Relaxed point defects in CaAl2As2O7 (R-3c)

Each is one defect in a periodic cell, named by the atoms that it adds and removes. Nearby atoms may have rearranged, and its site needn't be the most stable one. Unless it was free, the lattice is the bulk crystal's, which may come from another functional.

As in place of one O atom (Al16As17Ca8O55, charge +2, atomic moments summing to 0.6 μB), loosely relaxed in r2SCAN:
96
Lattice="-10.2714 0 0 -5.1357 -8.8953 0 -5.1357 -2.9651 15.0256" pbc="T T T"
Ca -7.454 -4.254 0.025
Ca -5.064 -0.257 0.106
O -10.819 -4.657 1.284
O -13.448 -8.929 1.385
O -11.09 -7.094 1.393
O -5.574 -4.451 1.394
O -8.638 -2.696 1.359
O -3.547 -2.532 1.426
O -11.287 -1.649 1.444
O -6.047 -7.083 1.478
O -13.8 -6.084 1.464
O -6.226 -1.667 1.526
O -8.264 -8.867 1.595
O -8.695 -5.986 1.905
Al -10.28 -3.028 1.892
Al -12.777 -7.414 2.016
Al -5.127 -2.907 2.118
Al -7.618 -7.364 2.269
As -7.807 -1.456 2.341
As -5.057 -5.882 2.365
As -2.52 -1.435 2.411
As -10.321 -5.891 2.592
O -10.31 -3.338 3.569
O -12.777 -7.551 3.723
O -5.078 -2.999 3.782
O -7.359 -7.566 3.949
As -15.408 -8.91 4.952
As -12.922 -4.542 5.147
As -7.761 -4.53 5.109
As -10.23 -8.9 5.166
Al -10.339 -3.072 5.264
Al -12.851 -7.526 5.436
Al -5.185 -3.004 5.449
Al -7.636 -7.488 5.632
O -10.995 -1.463 5.663
O -8.706 -3.252 5.918
O -11.2 -7.694 6.047
O -13.492 -5.989 6.018
O -11.369 -4.316 6
O -13.953 -8.835 6.078
O -8.738 -8.76 6.138
O -8.337 -5.931 6.077
O -6.281 -4.232 6.069
O -5.708 -1.438 6.056
O -3.628 -3.418 6.173
O -16.233 -7.865 6.259
Ca -10.333 -5.938 7.517
Ca -7.555 -1.688 7.46
Ca -2.842 -1.651 7.505
Ca -5.049 -5.525 7.561
Al -15.46 -8.75 7.795
O -14.906 -10.4 8.203
O -14.468 -7.495 8.53
O -17.084 -8.76 8.56
O -11.965 -8.574 8.732
O -11.823 -3.178 8.726
O -7.076 -6.047 8.832
O -9.305 -4.132 8.832
O -9.237 -7.598 8.942
O -12.285 -5.942 8.941
O -6.618 -3.271 8.937
O -9.776 -10.411 8.996
O -14.435 -4.114 9.129
As -10.254 -2.729 9.439
Al -10.381 -8.823 9.524
Al -7.716 -4.532 9.544
As -13.036 -7.448 9.618
Al -12.763 -4.386 9.637
As -7.575 -7.562 9.655
As -5.195 -2.919 9.971
As -14.121 -9.798 11.126
O -10.572 -8.839 11.208
O -7.649 -4.62 11.236
O -12.637 -4.175 11.309
As -10.338 -5.87 12.576
As -17.819 -10.162 12.875
Al -10.371 -8.919 12.876
As -15.352 -6.089 12.903
Al -7.675 -4.454 12.915
Al -12.837 -4.272 12.989
As -13.175 -10.217 13.177
O -9.25 -10.131 13.525
O -9.825 -7.339 13.475
O -9.312 -4.749 13.545
O -11.801 -5.596 13.582
O -14.479 -4.641 13.567
O -7.261 -2.846 13.609
O -11.941 -9.119 13.735
O -6.65 -5.699 13.696
O -12.197 -2.767 13.729
O -17.137 -8.951 14.013
O -14.738 -7.338 14.045
O -14.388 -10.078 14.447
Al -15.574 -8.759 14.797
Ca -10.283 -11.793 14.995
Ca -8.113 -7.21 14.985

As in place of one O atom (Al16As17Ca8O55, charge +4, atomic moments summing to 0.5 μB), loosely relaxed in r2SCAN:
96
Lattice="-10.2714 0 0 -5.1357 -8.8953 0 -5.1357 -2.9651 15.0256" pbc="T T T"
Ca -15.348 -8.864 0.005
Ca -7.501 -4.124 0.09
Ca -5.166 -0.355 0.082
O -8.331 -8.833 1.427
O -6.071 -7.108 1.378
O -13.831 -6.123 1.449
O -5.586 -4.49 1.361
O -3.599 -2.506 1.374
O -11.352 -1.613 1.426
O -13.446 -8.952 1.463
O -11.097 -7.077 1.461
O -8.826 -5.99 1.493
O -10.912 -4.593 1.463
O -8.72 -2.705 1.528
O -6.289 -1.756 1.533
Al -12.797 -7.412 2.045
Al -7.696 -7.312 2.048
Al -5.138 -2.955 2.101
Al -10.381 -2.948 2.059
As -5.099 -5.932 2.326
As -2.604 -1.358 2.334
As -7.808 -1.472 2.437
As -10.276 -5.891 2.587
O -12.779 -7.492 3.748
O -7.61 -7.312 3.752
O -5.04 -3.096 3.756
O -10.459 -2.958 3.766
As -15.388 -8.927 4.908
As -10.179 -8.889 5.101
As -7.765 -4.445 5.143
As -12.823 -4.56 5.199
Al -5.108 -3.017 5.414
Al -12.806 -7.507 5.45
Al -7.628 -7.392 5.457
Al -10.347 -2.968 5.466
O -13.941 -8.823 6.014
O -8.658 -8.708 6.014
O -11.151 -7.716 6.039
O -5.927 -7.732 6.043
O -8.697 -3.207 6.028
O -5.557 -1.435 6.041
O -13.4 -5.985 6.108
O -8.291 -5.875 6.084
O -11.316 -4.287 6.134
O -6.274 -4.145 6.1
O -10.886 -1.319 6.053
O -3.561 -3.418 6.155
Ca -7.398 -1.761 7.392
Ca -10.246 -6.022 7.499
Ca -5.063 -5.575 7.491
Ca -2.927 -1.612 7.48
Al -15.451 -8.916 7.573
O -14.702 -10.398 8.374
O -17.039 -8.796 8.403
O -14.476 -7.601 8.394
O -11.933 -8.644 8.691
O -7.055 -6.09 8.799
O -9.292 -4.186 8.947
O -11.74 -3.153 8.873
O -9.199 -7.671 8.984
O -6.618 -3.27 9.003
O -9.758 -10.441 9.057
O -12.323 -6.053 9.099
O -14.4 -4.139 9.081
As -13.097 -7.598 9.481
As -10.155 -2.757 9.479
Al -10.369 -8.863 9.577
As -7.484 -7.645 9.582
Al -7.652 -4.6 9.566
Al -12.763 -4.417 9.684
As -5.147 -2.978 10.001
As -14.291 -9.61 11.004
O -10.788 -8.905 11.225
O -7.583 -4.67 11.247
O -12.656 -4.139 11.339
As -10.342 -5.841 12.547
Al -10.407 -8.891 12.882
Al -7.648 -4.502 12.92
As -17.809 -10.134 12.964
As -15.36 -6.154 12.969
Al -12.865 -4.274 13.012
As -13.152 -10.239 13.159
O -9.81 -7.318 13.417
O -9.265 -10.081 13.524
O -9.308 -4.711 13.494
O -7.203 -2.831 13.475
O -11.78 -5.563 13.587
O -14.48 -4.708 13.609
O -12.026 -9.07 13.717
O -6.654 -5.736 13.731
O -12.283 -2.775 13.795
O -17.095 -8.977 14.129
O -14.74 -7.387 14.124
O -14.534 -10.206 14.186
Al -15.501 -8.808 14.929
Ca -8.119 -7.246 15.016

As in place of one Ca atom (Al16As17Ca7O56, charge +1), loosely relaxed in r2SCAN:
96
Lattice="-10.2714 0 0 -5.1357 -8.8953 0 -5.1357 -2.9651 15.0256" pbc="T T T"
Ca -7.573 -4.62 0.003
As -10.087 -0.335 0.121
O -10.993 -1.615 1.199
O -13.632 -9.078 1.29
O -8.242 -8.922 1.447
O -11.296 -7.234 1.359
O -13.903 -6.118 1.436
O -10.938 -4.529 1.378
O -5.653 -4.41 1.423
O -8.497 -2.894 1.449
O -3.374 -2.638 1.4
O -6.126 -1.602 1.402
O -6.129 -7.01 1.541
O -8.833 -6.151 1.456
Al -12.946 -7.49 1.969
Al -10.176 -3.064 1.997
Al -5.04 -2.877 2.036
Al -7.73 -7.352 2.154
As -10.403 -5.987 2.302
As -7.653 -1.586 2.304
As -2.432 -1.415 2.262
As -5.128 -5.835 2.394
O -12.929 -7.605 3.66
O -10.299 -2.917 3.675
O -5.07 -2.85 3.728
O -7.796 -7.437 3.838
As -12.875 -4.463 5.139
As -15.476 -8.892 5.181
As -10.284 -8.919 5.173
As -7.754 -4.482 5.166
Al -12.882 -7.474 5.365
Al -10.304 -2.964 5.389
Al -5.161 -2.963 5.431
Al -7.759 -7.425 5.54
O -13.916 -8.744 6.05
O -11.239 -7.659 6.013
O -13.467 -5.917 5.995
O -11.325 -4.275 6.018
O -6.192 -4.283 6.016
O -8.663 -3.197 6.023
O -8.781 -8.745 6.136
O -6.102 -7.664 6.128
O -8.366 -5.864 6.126
O -3.534 -3.255 6.081
O -10.94 -1.446 6.051
O -5.803 -1.438 6.064
Ca -15.395 -5.917 7.497
Ca -10.362 -5.936 7.513
Ca -12.854 -1.54 7.535
Ca -7.747 -1.489 7.498
O -9.695 -10.451 8.901
O -17.08 -8.689 8.949
O -11.923 -8.64 8.899
O -14.387 -7.604 8.903
O -9.26 -7.582 8.913
O -7.086 -6.012 8.911
O -9.378 -4.221 8.929
O -6.715 -3.16 8.914
O -14.836 -10.451 8.954
O -12.26 -5.971 9.025
O -14.515 -4.218 8.988
O -11.855 -3.172 9.048
Al -10.281 -8.897 9.526
Al -7.727 -4.48 9.535
Al -15.427 -8.887 9.556
Al -12.903 -4.456 9.695
As -12.866 -7.446 9.844
As -7.725 -7.419 9.824
As -5.19 -2.951 9.836
As -10.274 -2.986 9.87
O -10.256 -8.915 11.223
O -7.714 -4.528 11.238
O -15.364 -8.776 11.256
O -13.021 -4.459 11.408
As -17.865 -10.355 12.659
As -12.794 -10.447 12.674
As -10.358 -5.971 12.697
As -15.434 -5.894 12.791
Al -10.225 -8.958 12.915
Al -15.341 -8.844 12.946
Al -7.766 -4.499 12.928
Al -12.827 -4.396 13.092
O -9.115 -10.178 13.539
O -14.324 -10.144 13.579
O -11.857 -9.213 13.558
O -16.971 -9.094 13.578
O -9.71 -7.385 13.581
O -14.759 -7.283 13.633
O -6.717 -5.799 13.601
O -9.395 -4.741 13.584
O -7.155 -2.991 13.608
O -12.126 -2.873 13.619
O -11.873 -5.771 13.665
O -14.489 -4.527 13.942
Ca -15.312 -11.802 14.964
Ca -7.778 -7.514 14.99

As in place of one Al atom (Al15As17Ca8O56, charge +2), loosely relaxed in r2SCAN:
96
Lattice="-10.2714 0 0 -5.1357 -8.8953 0 -5.1357 -2.9651 15.0256" pbc="T T T"
Ca -15.409 -8.896 0.031
Ca -7.694 -4.441 0.035
Ca -2.579 -4.443 0.033
Ca -5.131 -0.014 0.033
O -13.45 -8.956 1.418
O -8.31 -8.948 1.428
O -11.202 -7.163 1.409
O -6.058 -7.169 1.427
O -13.863 -6.114 1.429
O -8.733 -6.121 1.414
O -10.87 -4.503 1.407
O -5.735 -4.513 1.39
O -8.632 -2.723 1.432
O -3.49 -2.71 1.393
O -11.301 -1.662 1.423
O -6.175 -1.667 1.393
Al -5.134 -2.964 2.005
Al -12.838 -7.418 2.058
Al -7.696 -7.41 2.065
Al -10.274 -2.961 2.061
As -10.27 -5.928 2.318
As -5.133 -5.922 2.325
As -7.697 -1.48 2.324
As -2.569 -1.482 2.324
O -5.136 -2.966 3.701
O -12.833 -7.437 3.761
O -7.685 -7.399 3.767
O -10.295 -2.955 3.763
As -15.412 -8.896 5.222
As -10.249 -8.875 5.156
As -12.838 -4.481 5.152
As -7.739 -4.437 5.155
Al -5.138 -2.967 5.381
Al -12.84 -7.434 5.451
Al -7.691 -7.404 5.457
Al -10.29 -2.957 5.453
O -6.191 -4.231 6.049
O -13.871 -8.715 6.136
O -8.728 -8.699 6.101
O -11.2 -7.675 6.103
O -6.066 -7.656 6.145
O -13.442 -5.889 6.097
O -8.305 -5.861 6.101
O -11.32 -4.259 6.096
O -8.651 -3.207 6.101
O -3.518 -3.248 6.052
O -10.885 -1.425 6.141
O -5.706 -1.424 6.051
Ca -10.276 -5.93 7.424
Ca -5.169 -5.837 7.396
Ca -2.633 -1.561 7.398
Ca -7.606 -1.498 7.398
O -9.63 -10.45 8.939
O -14.508 -4.225 8.937
O -6.677 -3.112 8.941
O -14.805 -10.383 9.002
O -16.996 -8.682 9.011
O -11.882 -8.654 8.968
O -14.425 -7.631 9.003
O -9.196 -7.589 8.969
O -12.254 -6.034 8.964
O -7.107 -5.965 8.962
O -9.37 -4.166 8.959
O -11.827 -3.176 8.965
As -15.406 -8.898 9.599
Al -10.223 -8.921 9.581
Al -12.887 -4.479 9.58
Al -7.706 -4.394 9.574
As -12.703 -7.43 9.933
As -7.76 -7.281 9.932
As -10.355 -3.079 9.927
As -5.134 -2.965 9.852
O -15.393 -8.899 11.256
O -10.262 -8.848 11.269
O -12.799 -4.479 11.268
O -7.753 -4.48 11.262
As -17.993 -10.398 12.677
As -12.821 -10.389 12.677
As -15.41 -5.912 12.677
As -10.274 -5.937 12.707
Al -15.408 -8.898 13.048
Al -10.271 -8.888 12.98
Al -12.832 -4.456 12.979
Al -7.715 -4.457 12.973
O -14.391 -10.226 13.542
O -17.069 -9.113 13.534
O -14.767 -7.353 13.544
O -9.248 -10.209 13.572
O -11.923 -9.137 13.575
O -9.649 -7.353 13.6
O -11.815 -5.765 13.596
O -6.673 -5.761 13.573
O -14.488 -4.681 13.57
O -9.357 -4.683 13.591
O -12.22 -2.903 13.578
O -7.083 -2.912 13.568

One Ca vacancy (Al32As32Ca15O112, charge -2), relaxed in r2SCAN:
191
Lattice="2.5679 -13.3429 0 -12.8393 -4.4476 0 0 -5.9302 -15.0256" pbc="T T T"
Ca 0.035 -14.888 -15.015
Ca -7.778 -10.368 -15.018
Ca -2.527 -10.304 -15.015
O -10.883 -19.267 -13.581
O -5.776 -19.313 -13.608
O -8.601 -17.554 -13.596
O -3.497 -17.556 -13.615
O 1.601 -17.418 -13.559
O -11.27 -16.45 -13.593
O -6.141 -16.47 -13.598
O -1.044 -16.515 -13.598
O -8.302 -14.894 -13.593
O -3.172 -14.881 -13.604
O -6.02 -13.141 -13.574
O -0.902 -13.106 -13.601
O -8.674 -12.074 -13.582
O -3.58 -12.026 -13.605
O -10.756 -10.477 -13.557
O -5.795 -10.46 -13.591
O -0.587 -10.438 -13.596
O -3.569 -8.686 -13.579
O -8.662 -8.626 -13.599
O -1.139 -7.7 -13.562
O -6.2 -7.588 -13.594
O -8.733 -20.889 -13.542
O -0.665 -19.354 -13.544
O -11.158 -13.134 -13.548
Al -10.247 -17.753 -12.964
Al -5.132 -17.79 -12.984
Al 0.016 -17.822 -12.976
Al -7.67 -13.367 -12.954
Al -2.549 -13.336 -12.988
Al -10.317 -8.902 -12.972
Al -5.197 -8.907 -12.963
Al 0.013 -8.865 -12.979
As -10.297 -20.713 -12.667
As -5.175 -20.738 -12.701
As -7.684 -16.313 -12.697
As -2.568 -16.319 -12.706
As -10.224 -11.869 -12.67
As -5.121 -11.86 -12.7
As 0.023 -11.85 -12.701
As -2.605 -7.455 -12.668
O -5.132 -17.785 -11.28
O -0.045 -17.798 -11.264
O -10.242 -17.724 -11.259
O -7.647 -13.384 -11.252
O -2.563 -13.341 -11.283
O -10.265 -8.862 -11.26
O -5.214 -8.923 -11.259
O 0.027 -8.925 -11.267
As 0.009 -14.824 -9.854
As -2.566 -10.373 -9.855
As 0 -5.929 -9.856
As -7.708 -19.274 -9.841
As -10.27 -14.819 -9.836
As -5.131 -14.824 -9.843
As -7.708 -10.382 -9.84
As -5.131 -5.935 -9.842
Al -10.262 -17.775 -9.568
Al -5.133 -17.791 -9.586
Al -0.004 -17.791 -9.578
Al -7.693 -13.353 -9.561
Al -2.562 -13.341 -9.589
Al -10.274 -8.891 -9.573
Al -5.154 -8.901 -9.568
Al 0.005 -8.896 -9.58
O -0.92 -13.577 -8.951
O -3.503 -9.134 -8.951
O -6.159 -19.093 -8.947
O -8.625 -18.028 -8.924
O -3.493 -18.029 -8.945
O -5.745 -16.251 -8.942
O -10.881 -16.241 -8.922
O -0.603 -16.242 -8.937
O -8.729 -14.645 -8.923
O -3.584 -14.646 -8.945
O 1.549 -14.637 -8.948
O -11.198 -13.581 -8.924
O -6.053 -13.591 -8.916
O -8.317 -11.812 -8.936
O -3.18 -11.801 -8.95
O -11.305 -10.192 -8.936
O -6.175 -10.202 -8.918
O -1.035 -10.191 -8.936
O -8.635 -9.144 -8.927
O -5.749 -7.355 -8.925
O -0.613 -7.353 -8.946
O -10.878 -7.35 -8.92
O -3.602 -5.742 -8.92
O -0.928 -4.688 -8.944
Ca -7.704 -16.307 -7.502
Ca -2.558 -16.309 -7.516
Ca -10.273 -11.86 -7.515
Ca -5.135 -11.86 -7.513
Ca 0.003 -11.86 -7.511
Ca -7.712 -7.411 -7.511
Ca -2.567 -7.413 -7.525
Ca 0 -2.965 -7.513
O -9.342 -19.032 -6.082
O -6.668 -17.978 -6.106
O -9.658 -16.367 -6.08
O -4.521 -16.365 -6.101
O 0.607 -16.371 -6.106
O -6.767 -14.586 -6.075
O -1.635 -14.576 -6.099
O -9.235 -13.53 -6.09
O -4.095 -13.518 -6.108
O 1.034 -13.529 -6.09
O -7.09 -11.919 -6.076
O -1.954 -11.908 -6.089
O -9.351 -10.143 -6.075
O -4.217 -10.129 -6.11
O 0.928 -10.138 -6.102
O -11.819 -9.082 -6.078
O -6.686 -9.075 -6.08
O -1.541 -9.074 -6.103
O -9.667 -7.479 -6.089
O -4.526 -7.469 -6.085
O 0.612 -7.478 -6.105
O -6.777 -5.692 -6.082
O -1.645 -5.693 -6.102
O -4.111 -4.627 -6.079
Al -5.117 -14.819 -5.458
Al 0.003 -14.83 -5.452
Al -2.577 -10.367 -5.465
Al -0.008 -5.945 -5.458
Al -10.275 -14.824 -5.446
Al -7.709 -10.38 -5.437
Al -10.266 -5.93 -5.449
Al -5.138 -5.929 -5.441
As -10.27 -17.792 -5.171
As -5.139 -17.785 -5.185
As -7.704 -13.348 -5.171
As -2.562 -13.338 -5.186
As -10.279 -8.896 -5.172
As -5.14 -8.896 -5.183
As 0 -8.9 -5.19
As -2.562 -4.447 -5.186
O -0.006 -14.859 -3.765
O -10.297 -14.795 -3.759
O -5.056 -14.797 -3.768
O -2.623 -10.336 -3.774
O -0.029 -5.996 -3.767
O -10.225 -5.922 -3.762
O -7.708 -10.379 -3.743
O -5.139 -5.935 -3.747
As -7.665 -16.265 -2.358
As -0.046 -11.851 -2.357
As 0.027 -3.007 -2.358
As -10.294 -11.87 -2.325
As -5.149 -11.86 -2.326
As -7.702 -7.401 -2.32
As -2.587 -7.408 -2.328
As -5.095 -2.982 -2.325
Al -5.073 -14.813 -2.064
Al 0.046 -14.818 -2.053
Al -2.6 -10.353 -2.071
Al -0.023 -5.967 -2.062
Al -10.287 -5.899 -2.05
Al -10.283 -14.855 -2.047
Al -7.721 -10.384 -2.038
Al -5.138 -5.93 -2.043
O -9.131 -16.019 -1.464
O 0.486 -13.242 -1.469
O -4.25 -10.58 -1.452
O 0.888 -10.586 -1.478
O -11.872 -6.302 -1.467
O -9.605 -4.366 -1.482
O -1.537 -2.831 -1.483
O -4.07 -16.132 -1.432
O -1.609 -15.094 -1.427
O -6.701 -15.034 -1.447
O -9.684 -13.282 -1.43
O -4.476 -13.26 -1.435
O -6.69 -11.694 -1.421
O -1.596 -11.646 -1.444
O -9.368 -10.614 -1.424
O -7.098 -8.839 -1.422
O -1.969 -8.826 -1.432
O 0.999 -7.269 -1.433
O -9.226 -7.205 -1.428
O -4.13 -7.25 -1.429
O -6.773 -6.164 -1.411
O -1.669 -6.166 -1.43
O 0.612 -4.454 -1.444
O -4.495 -4.407 -1.419
Ca -7.743 -13.416 -0.011
Ca -2.493 -13.351 -0.008
Ca -5.135 -8.895 0
Ca -10.305 -8.833 -0.011
